Relaxed structures: Pm-3m TiIr3(100) on Pm-3m BaZrO3(100)

5 cells of TiIr3(100) on 4 of BaZrO3(100), with [02-1] along [010]; the film is strained by −2.3% and −2.3% in the plane and +1.9% along its normal. The learned potential PET-MAD placed the film on the substrate, for up to three pairs of terminations. DFT then relaxed up to 6 Å on each side of the interface, with the rest of the substrate held and the rest of the film rigid, and the same atoms of each slab alone.

The interface (20 Ba, 45 Ir, 60 O, 15 Ti and 20 Zr atoms), relaxed in r2SCAN+rVV10:
160
Lattice="8.3894 0 0 0 8.3894 0 0 0 44.8" pbc="T T F"
O 2.089 2.092 7.003
O 6.283 2.092 7.003
O 2.089 6.287 7.003
O 6.283 6.287 7.003
Ba 0.007 0.002 7.153
Ba 4.201 0.002 7.153
Ba 0.007 4.197 7.153
Ba 4.201 4.197 7.153
Zr 2.098 2.097 9.044
Zr 6.293 2.097 9.044
Zr 2.098 6.291 9.044
Zr 6.293 6.291 9.044
O 4.193 2.091 9.07
O 8.388 2.091 9.07
O 2.095 4.192 9.07
O 6.29 4.192 9.07
O 4.193 6.285 9.07
O 8.388 6.285 9.07
O 2.095 8.387 9.07
O 6.29 8.387 9.07
Ba 0 -0.001 11.217
Ba 4.195 -0.001 11.217
O 2.097 2.096 11.195
O 6.292 2.096 11.195
Ba 0 4.194 11.217
Ba 4.195 4.194 11.217
O 2.097 6.29 11.195
O 6.292 6.29 11.195
O 2.097 0 13.284
O 6.292 0 13.284
O 0 2.097 13.284
Zr 2.097 2.097 13.284
O 4.195 2.097 13.284
Zr 6.292 2.097 13.284
O 2.097 4.195 13.284
O 6.292 4.195 13.284
O 0 6.292 13.284
Zr 2.097 6.292 13.284
O 4.195 6.292 13.284
Zr 6.292 6.292 13.284
Ba 0 0 15.382
Ba 4.195 0 15.382
O 2.097 2.097 15.382
O 6.292 2.097 15.382
Ba 0 4.195 15.382
Ba 4.195 4.195 15.382
O 2.097 6.292 15.382
O 6.292 6.292 15.382
O 2.097 0 17.479
O 6.292 0 17.479
O 0 2.097 17.479
Zr 2.097 2.097 17.479
O 4.195 2.097 17.479
Zr 6.292 2.097 17.479
O 2.097 4.195 17.479
O 6.292 4.195 17.479
O 0 6.292 17.479
Zr 2.097 6.292 17.479
O 4.195 6.292 17.479
Zr 6.292 6.292 17.479
Ba 0 0 19.576
Ba 4.195 0 19.576
O 2.097 2.097 19.576
O 6.292 2.097 19.576
Ba 0 4.195 19.576
Ba 4.195 4.195 19.576
O 2.097 6.292 19.576
O 6.292 6.292 19.576
O 8.387 2.03 21.664
Zr 2.097 2.097 21.688
Zr 6.292 2.097 21.657
O 4.196 2.166 21.664
O 2.029 4.197 21.665
O 6.359 4.197 21.668
O 4.196 6.225 21.669
Zr 2.097 6.292 21.657
Zr 6.292 6.292 21.68
O 8.388 6.359 21.669
O 2.165 8.388 21.663
O 6.225 8.388 21.669
Ba 4.207 0.016 23.742
Ba 4.179 4.207 23.741
Ba 8.377 4.179 23.741
Ba 0.016 8.377 23.742
O 2.097 2.096 23.792
O 6.292 2.098 23.76
O 2.097 6.293 23.761
O 6.292 6.292 23.8
O 6.766 0.004 25.815
Zr 6.292 2.097 25.83
O 5.816 4.19 25.816
O 0.004 5.816 25.815
Zr 2.097 6.292 25.83
O 4.19 6.767 25.816
Zr 6.292 6.292 25.907
O 4.245 1.579 25.999
Zr 2.097 2.098 25.992
O 8.338 2.616 26
O 2.615 4.245 25.999
O 1.577 8.338 26
Ir 7.007 0.27 27.95
Ti 4.471 1.262 28.037
Ti 8.112 2.933 28.038
Ir 5.574 3.923 27.951
Ti 2.933 4.472 28.038
Ir 0.27 5.574 27.951
Ir 3.924 7.01 27.95
Ti 1.258 8.113 28.037
Ir 2.097 2.097 28.461
Ti 6.291 6.291 28.646
Ir 6.291 2.097 29.908
Ir 2.096 6.292 29.907
Ir 2.948 0.328 30.061
Ir 0.327 1.246 30.061
Ir 3.866 2.948 30.061
Ir 1.246 3.867 30.061
Ir 7.158 4.557 30.141
Ir 4.556 5.426 30.14
Ir 8.026 7.158 30.14
Ir 5.425 8.027 30.141
Ir 2.096 2.097 32.012
Ir 7.123 0.424 32.06
Ti 4.61 1.274 32.081
Ti 7.972 2.92 32.081
Ir 5.459 3.77 32.06
Ti 2.92 4.611 32.081
Ir 0.424 5.46 32.06
Ti 6.291 6.292 32.058
Ir 3.769 7.124 32.06
Ti 1.273 7.972 32.081
Ir 2.934 0.419 34.009
Ir 0.419 1.258 34.01
Ir 6.29 2.097 34.009
Ir 3.775 2.936 34.01
Ir 1.257 3.775 34.009
Ir 7.131 4.614 34.01
Ir 4.612 5.453 34.009
Ir 2.097 6.292 34.01
Ir 7.968 7.131 34.009
Ir 5.453 7.969 34.01
Ti 4.613 1.258 35.941
Ti 7.968 2.936 35.941
Ti 2.935 4.614 35.941
Ti 6.291 6.292 35.941
Ti 1.257 7.97 35.941
Ir 7.13 0.419 35.985
Ir 2.096 2.097 35.985
Ir 5.452 3.775 35.985
Ir 0.419 5.452 35.985
Ir 3.774 7.13 35.985
Ir 2.937 0.418 37.842
Ir 0.421 1.256 37.842
Ir 6.293 2.096 37.842
Ir 3.777 2.934 37.842
Ir 1.259 3.774 37.842
Ir 7.133 4.612 37.842
Ir 4.615 5.452 37.842
Ir 2.099 6.289 37.842
Ir 7.971 7.13 37.842
Ir 5.455 7.967 37.842

The strained slab of Pm-3m TiIr3(100) alone (45 Ir and 15 Ti atoms), relaxed in r2SCAN+rVV10:
60
Lattice="8.3894 0 0 0 8.3894 0 0 0 23.04" pbc="T T F"
Ir 7.131 0.419 6.672
Ir 2.097 2.097 6.672
Ir 5.453 3.775 6.672
Ir 0.419 5.453 6.672
Ir 3.775 7.131 6.672
Ti 4.613 1.26 6.759
Ti 7.969 2.937 6.759
Ti 2.935 4.615 6.759
Ti 6.291 6.293 6.759
Ti 1.258 7.971 6.759
Ir 2.936 0.42 8.608
Ir 0.419 1.259 8.608
Ir 6.292 2.098 8.608
Ir 3.774 2.937 8.608
Ir 1.258 3.776 8.608
Ir 7.13 4.615 8.608
Ir 4.614 5.454 8.608
Ir 2.096 6.293 8.608
Ir 7.97 7.132 8.608
Ir 5.452 7.971 8.608
Ir 7.13 0.42 10.576
Ti 4.613 1.259 10.597
Ir 2.097 2.098 10.576
Ti 7.969 2.937 10.597
Ir 5.452 3.776 10.576
Ti 2.935 4.615 10.597
Ir 0.419 5.454 10.576
Ti 6.291 6.293 10.597
Ir 3.775 7.132 10.576
Ti 1.258 7.971 10.597
Ir 2.934 0.42 12.535
Ir 0.419 1.259 12.536
Ir 6.29 2.098 12.535
Ir 3.775 2.937 12.536
Ir 1.256 3.776 12.535
Ir 7.131 4.615 12.536
Ir 4.612 5.454 12.535
Ir 2.097 6.293 12.536
Ir 7.968 7.132 12.535
Ir 5.453 7.971 12.536
Ir 7.13 0.42 14.511
Ti 4.613 1.26 14.467
Ir 2.096 2.098 14.511
Ti 7.968 2.938 14.467
Ir 5.452 3.776 14.511
Ti 2.935 4.615 14.467
Ir 0.419 5.454 14.511
Ti 6.29 6.293 14.467
Ir 3.774 7.132 14.511
Ti 1.257 7.971 14.467
Ir 2.937 0.419 16.369
Ir 0.421 1.257 16.368
Ir 6.293 2.097 16.369
Ir 3.777 2.935 16.368
Ir 1.259 3.775 16.369
Ir 7.133 4.613 16.368
Ir 4.615 5.453 16.369
Ir 2.099 6.29 16.368
Ir 7.971 7.131 16.369
Ir 5.455 7.968 16.368

The interface (20 Ba, 45 Ir, 60 O, 15 Ti and 20 Zr atoms), relaxed in r2SCAN+rVV10:
160
Lattice="8.3894 0 0 0 8.3894 0 0 0 44.8" pbc="T T F"
O 2.089 2.092 7.003
O 6.283 2.092 7.003
O 2.089 6.287 7.003
O 6.283 6.287 7.003
Ba 0.007 0.002 7.153
Ba 4.201 0.002 7.153
Ba 0.007 4.197 7.153
Ba 4.201 4.197 7.153
Zr 2.098 2.097 9.045
Zr 6.293 2.097 9.045
Zr 2.098 6.291 9.045
Zr 6.293 6.291 9.045
O 4.193 2.091 9.07
O 8.388 2.091 9.07
O 2.095 4.192 9.07
O 6.29 4.192 9.07
O 4.193 6.285 9.07
O 8.388 6.285 9.07
O 2.095 8.387 9.07
O 6.29 8.387 9.07
Ba 0 -0.001 11.218
Ba 4.195 -0.001 11.218
O 2.097 2.096 11.195
O 6.292 2.096 11.195
Ba 0 4.194 11.218
Ba 4.195 4.194 11.218
O 2.097 6.29 11.195
O 6.292 6.29 11.195
O 2.097 0 13.285
O 6.292 0 13.285
O 0 2.097 13.285
Zr 2.097 2.097 13.285
O 4.195 2.097 13.285
Zr 6.292 2.097 13.285
O 2.097 4.195 13.285
O 6.292 4.195 13.285
O 0 6.292 13.285
Zr 2.097 6.292 13.285
O 4.195 6.292 13.285
Zr 6.292 6.292 13.285
Ba 0 0 15.382
Ba 4.195 0 15.382
O 2.097 2.097 15.382
O 6.292 2.097 15.382
Ba 0 4.195 15.382
Ba 4.195 4.195 15.382
O 2.097 6.292 15.382
O 6.292 6.292 15.382
O 2.097 0 17.48
O 6.292 0 17.48
O 0 2.097 17.48
Zr 2.097 2.097 17.48
O 4.195 2.097 17.48
Zr 6.292 2.097 17.48
O 2.097 4.195 17.48
O 6.292 4.195 17.48
O 0 6.292 17.48
Zr 2.097 6.292 17.48
O 4.195 6.292 17.48
Zr 6.292 6.292 17.48
Ba 0 0 19.577
Ba 4.195 0 19.577
O 2.097 2.097 19.577
O 6.292 2.097 19.577
Ba 0 4.195 19.577
Ba 4.195 4.195 19.577
O 2.097 6.292 19.577
O 6.292 6.292 19.577
O 2.024 0 21.661
O 6.365 0.001 21.667
O 4.196 2.025 21.66
Zr 2.098 2.098 21.675
Zr 6.292 2.098 21.658
O 8.388 2.172 21.662
O 2.171 4.197 21.661
O 6.22 4.196 21.666
O 0 6.221 21.666
Zr 2.098 6.293 21.658
Zr 6.293 6.293 21.683
O 4.195 6.365 21.667
Ba 4.201 4.201 23.749
Ba 8.386 4.202 23.749
Ba 4.2 8.385 23.749
Ba 8.385 8.387 23.749
O 2.099 2.099 23.776
O 6.291 2.1 23.768
O 2.096 6.295 23.768
O 6.293 6.294 23.796
O 5.856 0.002 25.844
Zr 6.293 2.099 25.844
O 6.73 4.199 25.845
O 4.197 5.859 25.844
Zr 2.098 6.294 25.844
O -0.001 6.733 25.846
O 2.518 0.006 25.855
O 0.004 1.682 25.854
Zr 2.099 2.1 25.874
O 4.192 2.521 25.856
O 1.679 4.194 25.855
Zr 6.293 6.295 25.917
Ir 2.867 0.334 28.03
Ir 0.329 1.334 28.03
Ir 3.867 2.871 28.03
Ir 1.329 3.872 28.03
Ir 7.15 4.537 28.048
Ir 4.532 5.44 28.047
Ir 8.053 7.155 28.048
Ir 5.436 8.058 28.047
Ir 6.293 2.103 28.404
Ir 2.098 6.298 28.404
Ir 2.098 2.103 29.93
Ti 6.293 6.298 29.896
Ir 7.168 0.331 30.018
Ir 5.418 3.875 30.018
Ir 0.326 5.423 30.018
Ir 3.871 7.172 30.018
Ti 4.561 1.266 30.082
Ti 8.025 2.94 30.083
Ti 2.936 4.566 30.082
Ti 1.261 8.029 30.083
Ir 2.937 0.425 31.996
Ir 0.42 1.265 31.997
Ir 6.293 2.103 31.994
Ir 3.776 2.942 31.997
Ir 1.26 3.781 31.996
Ir 7.114 4.617 32.024
Ir 4.612 5.477 32.023
Ir 2.098 6.298 31.994
Ir 7.974 7.118 32.023
Ir 5.472 7.979 32.024
Ti 4.614 1.266 33.92
Ti 7.97 2.943 33.92
Ti 2.936 4.621 33.92
Ti 6.292 6.299 33.92
Ti 1.258 7.977 33.92
Ir 7.132 0.424 33.977
Ir 2.098 2.102 33.977
Ir 5.454 3.78 33.977
Ir 0.42 5.458 33.977
Ir 3.776 7.136 33.977
Ir 2.938 0.424 35.925
Ir 0.424 1.263 35.927
Ir 6.294 2.102 35.925
Ir 3.78 2.941 35.927
Ir 1.261 3.78 35.925
Ir 7.135 4.619 35.927
Ir 4.616 5.458 35.925
Ir 2.102 6.297 35.927
Ir 7.972 7.136 35.925
Ir 5.457 7.975 35.927
Ti 4.617 1.266 37.762
Ti 7.973 2.943 37.762
Ti 2.939 4.621 37.762
Ti 6.295 6.299 37.762
Ti 1.261 7.977 37.762
Ir 7.135 0.424 37.872
Ir 2.102 2.102 37.872
Ir 5.457 3.779 37.872
Ir 0.424 5.457 37.872
Ir 3.78 7.135 37.872

The strained slab of Pm-3m TiIr3(100) alone (45 Ir and 15 Ti atoms), relaxed in r2SCAN+rVV10:
60
Lattice="8.3894 0 0 0 8.3894 0 0 0 23.04" pbc="T T F"
Ir 2.937 0.432 6.648
Ir 0.421 1.271 6.648
Ir 6.293 2.11 6.648
Ir 3.777 2.949 6.648
Ir 1.259 3.788 6.648
Ir 7.132 4.627 6.647
Ir 4.615 5.466 6.647
Ir 2.099 6.304 6.648
Ir 7.971 7.144 6.647
Ir 5.454 7.982 6.647
Ir 7.132 0.432 8.531
Ti 4.615 1.271 8.503
Ir 2.098 2.11 8.531
Ti 7.971 2.949 8.503
Ir 5.454 3.788 8.531
Ti 2.937 4.627 8.503
Ir 0.42 5.466 8.531
Ti 6.293 6.305 8.503
Ir 3.776 7.144 8.531
Ti 1.26 7.982 8.503
Ir 2.937 0.432 10.5
Ir 0.42 1.271 10.5
Ir 6.293 2.11 10.5
Ir 3.776 2.949 10.5
Ir 1.26 3.788 10.5
Ir 7.132 4.627 10.5
Ir 4.615 5.466 10.5
Ir 2.098 6.305 10.5
Ir 7.971 7.144 10.5
Ir 5.454 7.982 10.5
Ti 4.614 1.272 12.417
Ti 7.97 2.95 12.417
Ti 2.936 4.628 12.417
Ti 6.292 6.306 12.417
Ti 1.258 7.984 12.417
Ir 7.132 0.431 12.474
Ir 2.098 2.109 12.474
Ir 5.454 3.787 12.474
Ir 0.421 5.465 12.474
Ir 3.776 7.143 12.474
Ir 2.939 0.431 14.421
Ir 0.424 1.27 14.424
Ir 6.295 2.109 14.421
Ir 3.78 2.948 14.424
Ir 1.261 3.787 14.421
Ir 7.136 4.626 14.424
Ir 4.617 5.465 14.421
Ir 2.102 6.303 14.424
Ir 7.972 7.143 14.421
Ir 5.458 7.981 14.424
Ti 4.617 1.272 16.259
Ti 7.973 2.95 16.259
Ti 2.939 4.628 16.259
Ti 6.295 6.306 16.259
Ti 1.262 7.984 16.259
Ir 7.136 0.43 16.369
Ir 2.102 2.108 16.369
Ir 5.458 3.786 16.369
Ir 0.424 5.464 16.369
Ir 3.78 7.142 16.369

The interface (20 Ba, 45 Ir, 60 O, 15 Ti and 20 Zr atoms), relaxed in r2SCAN+rVV10:
160
Lattice="8.3894 0 0 0 8.3894 0 0 0 44.8" pbc="T T F"
O 0.002 2.095 6.732
O 4.197 2.095 6.732
O 2.101 4.192 6.733
O 6.295 4.192 6.733
O 0.002 6.289 6.732
O 4.197 6.289 6.732
O 2.101 8.387 6.733
O 6.295 8.387 6.733
Zr 2.095 2.093 6.76
Zr 6.29 2.093 6.76
Zr 2.095 6.288 6.76
Zr 6.29 6.288 6.76
O 2.1 2.096 8.742
O 6.294 2.096 8.742
Ba 4.193 4.192 8.667
Ba 8.387 4.192 8.667
O 2.1 6.29 8.742
O 6.294 6.29 8.742
Ba 4.193 8.387 8.667
Ba 8.387 8.387 8.667
O 0.001 2.095 10.853
Zr 2.095 2.096 10.862
O 4.196 2.095 10.853
Zr 6.29 2.096 10.862
O 2.1 4.194 10.854
O 6.295 4.194 10.854
O 0.001 6.289 10.853
Zr 2.095 6.291 10.862
O 4.196 6.289 10.853
Zr 6.29 6.291 10.862
O 2.1 8.388 10.854
O 6.295 8.388 10.854
Ba 0 0 12.937
Ba 4.195 0 12.937
O 2.097 2.097 12.937
O 6.292 2.097 12.937
Ba 0 4.195 12.937
Ba 4.195 4.195 12.937
O 2.097 6.292 12.937
O 6.292 6.292 12.937
O 2.097 0 15.035
O 6.292 0 15.035
O 0 2.097 15.035
Zr 2.097 2.097 15.035
O 4.195 2.097 15.035
Zr 6.292 2.097 15.035
O 2.097 4.195 15.035
O 6.292 4.195 15.035
O 0 6.292 15.035
Zr 2.097 6.292 15.035
O 4.195 6.292 15.035
Zr 6.292 6.292 15.035
Ba 0 0 17.132
Ba 4.195 0 17.132
O 2.097 2.097 17.132
O 6.292 2.097 17.132
Ba 0 4.195 17.132
Ba 4.195 4.195 17.132
O 2.097 6.292 17.132
O 6.292 6.292 17.132
O 2.097 0 19.229
O 6.292 0 19.229
O 0 2.097 19.229
Zr 2.097 2.097 19.229
O 4.195 2.097 19.229
Zr 6.292 2.097 19.229
O 2.097 4.195 19.229
O 6.292 4.195 19.229
O 0 6.292 19.229
Zr 2.097 6.292 19.229
O 4.195 6.292 19.229
Zr 6.292 6.292 19.229
Ba 0.003 0.021 21.306
Ba 4.191 0.026 21.31
O 2.104 2.058 21.294
O 6.281 2.136 21.291
Ba 4.197 4.168 21.31
Ba 8.384 4.173 21.306
O 2.057 6.309 21.359
O 6.329 6.271 21.356
O 4.191 2.097 23.329
O 8.387 2.098 23.302
O 2.067 4.2 23.343
O 6.315 8.382 23.334
Zr 2.087 2.094 23.428
Zr 6.299 2.098 23.426
Zr 2.104 6.271 23.435
O 4.191 6.29 23.418
Zr 6.282 6.311 23.433
O 6.308 4.228 23.466
O 2.079 8.353 23.471
O 8.388 6.291 23.613
Ba 4.128 0.118 25.383
Ba 8.32 0.092 25.405
O 6.326 2.03 25.427
O 2.051 2.155 25.433
Ba 0.068 4.109 25.4
Ba 4.259 4.076 25.384
O 2.264 6.041 25.675
O 6.113 6.526 25.651
Ti 6.055 6.634 27.528
Ti 2.317 5.926 27.555
Ir 6.637 0.922 28.383
Ir 1.86 3.216 28.354
Ir 8.384 6.351 28.443
Ir 4.798 4.703 28.479
Ir 3.653 7.868 28.477
Ti 1.046 0.448 28.577
Ti 4.237 2.082 28.61
Ti 7.462 3.784 28.581
Ir 0.044 2.104 30.253
Ir 5.884 2.923 30.322
Ir 0.867 4.629 30.342
Ir 2.59 1.268 30.356
Ir 6.718 5.47 30.36
Ir 1.744 7.128 30.358
Ir 7.601 7.979 30.412
Ir 5.108 0.401 30.506
Ir 3.357 3.786 30.5
Ir 4.228 6.286 30.514
Ti 0.865 0.398 32.33
Ti 7.602 3.803 32.316
Ir 0.04 6.291 32.345
Ir 6.778 1.282 32.357
Ti 4.236 2.1 32.38
Ir 1.685 2.924 32.35
Ir 5.069 4.602 32.378
Ti 2.543 5.464 32.382
Ti 5.921 7.12 32.386
Ir 3.395 7.98 32.382
Ir 5.073 0.421 34.325
Ir 2.554 1.26 34.324
Ir 0.039 2.099 34.325
Ir 5.91 2.938 34.324
Ir 3.395 3.776 34.325
Ir 0.877 4.616 34.324
Ir 6.751 5.454 34.325
Ir 4.232 6.294 34.324
Ir 1.717 7.132 34.325
Ir 7.588 7.971 34.324
Ti 0.877 0.421 36.256
Ir 6.75 1.26 36.3
Ti 4.233 2.099 36.256
Ir 1.717 2.938 36.3
Ti 7.588 3.777 36.256
Ir 5.072 4.615 36.3
Ti 2.555 5.455 36.256
Ir 0.039 6.293 36.3
Ti 5.91 7.133 36.256
Ir 3.394 7.971 36.3
Ir 5.075 0.419 38.157
Ir 2.557 1.259 38.157
Ir 0.041 2.096 38.157
Ir 5.913 2.937 38.157
Ir 3.397 3.774 38.157
Ir 0.879 4.615 38.157
Ir 6.753 5.452 38.157
Ir 4.235 6.293 38.157
Ir 1.719 7.13 38.157
Ir 7.591 7.971 38.157
